Relaxed crystal structures

Sc3SbTe2 (C2/c), relaxed in r2SCAN:
{"group": "C2/c", "cell": {"a": 7.216, "b": 12.495, "c": 7.211, "beta": 109.55}, "sites": [["Sc", "4c", 0.25, 0.25, 0], ["Sc", "8f", 0.2662, 0.0788, 0.5023], ["Sb", "4e", 0, 0.587, 0.25], ["Te", "4e", 0, 0.2462, 0.25], ["Te", "4e", 0, 0.9177, 0.25]]}

Sc3SbS2 (C2/c), relaxed in r2SCAN:
{"group": "C2/c", "cell": {"a": 6.686, "b": 11.583, "c": 6.648, "beta": 109.29}, "sites": [["Sc", "4c", 0.25, 0.25, 0], ["Sc", "8f", 0.2217, 0.095, 0.4979], ["Sb", "4e", 0, 0.5755, 0.25], ["S", "4e", 0, 0.255, 0.25], ["S", "4e", 0, 0.9163, 0.25]]}

BiSc3Se2 (C2/c), relaxed in r2SCAN:
{"group": "C2/c", "cell": {"a": 6.926, "b": 12.003, "c": 6.911, "beta": 109.49}, "sites": [["Sc", "4c", 0.25, 0.25, 0], ["Sc", "8f", 0.2244, 0.0931, 0.496], ["Bi", "4e", 0, 0.5764, 0.25], ["Se", "4e", 0, 0.2559, 0.25], ["Se", "4e", 0, 0.9164, 0.25]]}

Sc3SbSe2 (P-3m1), relaxed in r2SCAN:
{"group": "P-3m1", "cell": {"a": 3.959, "c": 9.708}, "sites": [["Sc", "1b", 0, 0, 0.5], ["Sc", "2d", "1/3", "2/3", 0.1819], ["Sb", "1a", 0, 0, 0], ["Se", "2d", "1/3", "2/3", 0.659]]}

Sc3AsSe2 (P-3m1), relaxed in r2SCAN:
{"group": "P-3m1", "cell": {"a": 3.865, "c": 9.487}, "sites": [["Sc", "1b", 0, 0, 0.5], ["Sc", "2d", "1/3", "2/3", 0.1574], ["As", "1a", 0, 0, 0], ["Se", "2d", "1/3", "2/3", 0.6665]]}

Sc3AsTe2 (C2/c), relaxed in r2SCAN:
{"group": "C2/c", "cell": {"a": 7.121, "b": 12.177, "c": 7.008, "beta": 109.81}, "sites": [["Sc", "4c", 0.25, 0.25, 0], ["Sc", "8f", 0.2919, 0.0711, 0.506], ["As", "4e", 0, 0.5909, 0.25], ["Te", "4e", 0, 0.241, 0.25], ["Te", "4e", 0, 0.9198, 0.25]]}
